Relaxed structures: amorphous Zr64Zn36 oxide

A learned potential made each cell by melting and quenching, and DFT then relaxed it at 0 K.

A cell of the glass, with its volume free (O61Zn13Zr24), relaxed in r2SCAN+rVV10:
98
Lattice="10.7403 0 0 0 10.7403 0 0 0 10.7403" pbc="T T T"
O 7.534 0.494 0.017
Zr 3.249 2.047 0.233
O 5.256 4.558 0.259
O 4.699 0.547 0.435
O 3.462 7.575 0.389
O 10.621 6.166 0.569
O 1.634 1.022 0.978
O 9.581 1.841 1.01
Zr 9.748 8.055 1.102
Zn 6.849 3.918 1.211
O 8.287 5.05 1.613
O 2.764 5.598 1.795
O 3.445 3.067 1.921
Zr 8.035 0.727 2.003
O 6.792 2.274 2.108
O 8.933 9.6 2.142
Zn 10.254 5.198 2.204
Zn 4.993 10.499 2.241
Zr 2.711 7.681 2.302
O 3.443 9.483 2.325
Zn 0.135 2.17 2.399
O 0.843 8.649 2.441
Zn 1.845 10.471 2.457
Zn 5.07 2.46 2.766
O 9.573 7.018 2.949
Zn 7.858 5.938 3.3
O 6.613 10.555 3.325
Zr 3.591 4.982 3.534
O 9.196 1.434 3.601
O 10.417 3.837 3.592
O 4.156 7.025 3.578
O 4.329 0.996 3.747
O 1.169 1.052 3.673
O 5.417 4.183 3.655
O 1.501 6.276 3.917
O 6.941 7.495 3.899
Zn 7.916 9.131 3.851
Zr 0.105 7.883 4.365
Zn 10.455 0.234 4.542
Zn 2.753 1.824 4.533
O 2.408 3.748 4.608
O 7.84 4.738 4.92
Zr 8.892 2.894 4.983
O 9.552 9.38 4.994
O 4.578 9.456 5.117
O 7.045 2.126 5.243
Zr 0.772 4.864 5.204
Zr 5.484 7.605 5.207
O 1.782 8.71 5.216
Zr 5.668 0.503 5.308
O 4.655 5.655 5.588
O 10.082 6.502 5.622
Zr 5.894 3.914 5.699
O 4.589 2.338 5.84
O 7.125 9.877 5.934
O 9.83 1.296 6.236
O 2.411 0.743 6.299
O 9.998 4.01 6.387
Zr 3.018 9.48 6.497
O 1.834 5.501 6.791
O 7.028 6.947 6.793
Zr 8.615 5.647 6.936
O 4.272 7.852 6.995
Zr 8.73 10.258 7.021
O 7.215 4.028 7.266
O 0.179 9.803 7.261
O 4.821 0.32 7.437
Zr 3.683 6.022 7.447
Zr 0.756 1.161 7.492
O 1.647 3.001 7.472
O 4.541 4.12 7.621
Zr 3.677 2.104 7.673
O 8.801 8.584 8.177
O 7.705 0.803 8.264
O 10.339 6.232 8.275
O 2.312 8.83 8.377
Zr 0.3 8.174 8.483
Zr 0.968 4.59 8.651
O 2.401 1.018 9.044
O 7.781 5.718 9.039
Zr 7.101 7.68 8.998
O 10.39 0.805 9.102
Zr 6.111 4.342 9.053
O 2.319 6.154 9.106
O 5.079 6.266 9.075
O 4.923 2.278 9.306
Zr 5.949 0.424 9.447
O 5.669 9.131 9.365
O 10.095 3.684 9.482
Zn 3.834 8.525 9.534
Zr 8.902 1.933 9.871
O 2.473 3.792 10.022
O 7.426 3.264 10.092
Zn 1.017 10.718 10.25
O 0.208 8.939 10.317
Zn 9.101 5.239 10.432
Zr 3.521 5.536 10.701
O 8.109 7.791 10.697

A cell of the glass, with its volume free (O61Zn13Zr24), relaxed in r2SCAN+rVV10:
98
Lattice="10.5687 0 0 0 10.5687 0 0 0 10.5687" pbc="T T T"
O 3.257 8.346 0.109
O 4.27 5.583 0.22
O 0.802 0.011 0.308
O 5.849 9.875 0.355
O 0.452 7.557 0.615
O 1.33 4.858 0.704
Zr 2.39 6.618 0.718
O 8.856 2.14 0.792
O 7.283 7.246 1.1
O 8.624 9.637 1.13
Zn 3.739 2.415 1.214
Zr 3.952 9.817 1.283
Zr 10.49 3.614 1.413
Zr 6.006 5.683 1.436
O 9.442 5.326 1.848
Zr 9.256 7.283 1.777
Zn 6.914 10.208 2.043
Zn 0.815 9.886 2.055
O 3.727 0.974 2.51
O 4.26 3.884 2.492
Zn 8.567 1.564 2.652
O 6.954 4.365 2.675
O 1.492 3.228 2.773
O 2.26 6.397 2.789
O 5.145 6.695 2.906
O 2.494 9.207 2.89
O 5.181 9.384 2.886
O 10.487 8.353 3.028
O 10.329 0.675 3.134
O 6.753 1.403 3.173
O 9.486 3.18 3.23
Zr 2.743 4.63 3.68
O 8.052 6.849 3.688
Zr 5.723 3.094 3.781
O 7.681 9.57 3.807
Zr 6.29 7.931 3.989
Zr 8.559 4.882 4.192
Zn 9.514 9.733 4.18
Zr 1.518 7.789 4.282
Zr 3.828 10.417 4.304
Zr 0.461 2.253 4.388
O 10.539 5.896 4.428
Zn 6.879 0.352 5.078
O 2.277 1.068 5.115
O 7.045 3.765 5.138
O 4.296 4.152 5.082
O 4.821 1.584 5.153
O 1.825 3.594 5.356
O 2.436 6.138 5.373
O 5.421 9.521 5.363
O 0.056 8.907 5.535
O 2.629 9.1 5.488
O 9.812 3.558 5.558
O 5.728 6.913 5.675
O 10.376 1.025 5.865
Zr 0.53 5.19 6.214
Zn 9.199 7.612 6.193
Zr 3.376 2.459 6.434
O 8.592 5.735 6.402
O 7.733 1.331 6.502
Zr 4.222 5.764 6.517
O 7.779 8.891 6.52
Zr 1.275 10.316 6.617
Zn 6.589 2.978 6.878
O 0.271 6.91 7.185
Zr 5.822 8.428 7.156
Zr 9.466 2.378 7.262
O 5.763 4.903 7.648
O 2.254 1.344 7.706
O 3.157 4.317 7.718
O 4.098 7.322 7.693
Zn 8.36 10.273 7.71
O 0.283 3.872 7.815
O 5.002 2.316 7.896
O 4.823 9.874 8.149
O 10.077 0.764 8.332
O 8.044 3.446 8.305
Zr 7.773 5.631 8.344
O 1.459 9.194 8.295
O 6.817 7.44 8.657
Zn 3.245 8.678 8.751
Zr 0.162 7.634 9.096
O 9.183 9.023 9.221
O 7.504 0.66 9.294
Zr 1.603 4.215 9.317
O 1.846 6.291 9.291
Zr 5.477 0.776 9.37
Zr 4.864 4.096 9.365
O 9.331 6.167 9.408
Zn 1.866 1.157 9.65
O 3.156 3.162 10.077
O 6.745 4.843 10.147
O 0.518 2.674 10.22
Zn 7.563 2.992 10.246
Zn 7.358 8.582 10.19
Zr 9.484 0.337 10.322
O 3.63 0.608 10.371
O 5.643 2.532 10.546

A cell of the glass, with its volume free (O61Zn13Zr24), relaxed in r2SCAN+rVV10:
98
Lattice="10.4974 0 0 0 10.4974 0 0 0 10.4974" pbc="T T T"
O 1.935 1.276 0.061
O 9.743 1.296 0.157
O 4.175 6.879 0.222
O 7.542 9.387 0.274
O 4.26 4.295 0.353
O 4.814 1.818 0.68
Zr 8.63 3.085 0.928
O 6.709 3.893 0.906
Zr 5.885 10.429 0.914
Zr 2.893 2.871 1.078
O 7.168 6.684 1.061
Zr 5.495 5.762 1.296
Zr 0.35 5.955 1.292
Zn 0.357 0.646 1.629
Zr 3.176 8.8 1.578
O 1.779 4.508 1.667
O 5.287 8.727 1.98
O 9.386 4.633 2.097
O 1.971 7.229 2.142
Zn 5.817 2.481 2.409
Zn 8.13 7.602 2.445
O 3.987 0.211 2.519
O 1.631 9.902 2.534
O 1.408 2.097 2.615
O 10.009 7.409 2.587
O 6.59 0.62 2.747
O 8.622 2.295 2.787
O 9.631 10.165 2.893
O 3.895 2.853 3.047
O 5.045 5.95 3.257
Zn 1.459 3.947 3.508
Zn 3.006 6.658 3.682
O 7.93 6.003 3.794
Zr 0.459 8.745 3.8
O 7.171 8.652 3.829
Zr 2.6 0.958 3.859
O 6.483 3.586 3.864
O 3.538 8.534 3.908
Zr 5.345 9.724 3.918
Zr 8.561 4.121 4.016
Zr 8.317 0.551 4.059
O 2.785 5.009 4.535
Zr 4.627 4.073 4.624
O 0.032 4.531 4.734
Zr 6.433 6.878 4.677
O 1.573 10.193 5.135
O 1.517 7.537 5.229
O 4.067 0.26 5.283
O 9.099 2.066 5.335
O 6.693 0.358 5.354
O 2.143 2.444 5.393
O 9.586 9.423 5.415
O 5.201 8.37 5.7
Zn 0.365 2.901 5.777
O 5.442 5.528 5.897
Zn 1.273 5.718 6.021
Zr 3.04 8.853 6.04
O 4.671 2.725 6.128
O 7.91 4.419 6.075
O 7.613 7.118 6.421
Zn 9.366 7.929 6.649
Zn 0.242 10.495 6.726
Zr 5.443 0.835 6.897
Zr 8.45 2.87 7.198
Zn 6.503 8.569 7.176
Zr 2.986 2.912 7.296
O 2.564 4.837 7.266
O 0.036 6.552 7.429
Zr 6.678 5.491 7.536
O 10.413 3.567 7.614
O 4.16 9.773 7.644
O 1.562 9.326 7.661
O 1.694 1.366 7.836
O 6.668 2.275 7.834
O 9.562 1.179 7.996
O 3.079 7.298 8.149
O 6.843 10.197 8.06
O 5.103 4.582 8.5
O 4.24 1.713 8.57
O 9.48 8.915 8.59
O 7.93 4.373 8.722
O 6.379 7.233 8.716
Zn 9.798 5.252 8.769
Zr 0.844 7.809 8.965
Zr 2.773 10.472 9.059
Zr 3.208 5.465 9.217
Zn 4.628 8.068 9.165
Zr 8.414 0.021 9.308
Zr 0.518 2.342 9.295
O 2.311 3.5 9.427
Zr 5.725 2.929 9.682
O 1.502 6.141 10.01
Zn 7.912 7.559 10.004
O 9.707 6.817 10.184
O 7.216 1.541 10.349
O 10.133 3.906 10.265
O 1.835 9.042 10.316
O 4.307 9.705 10.303
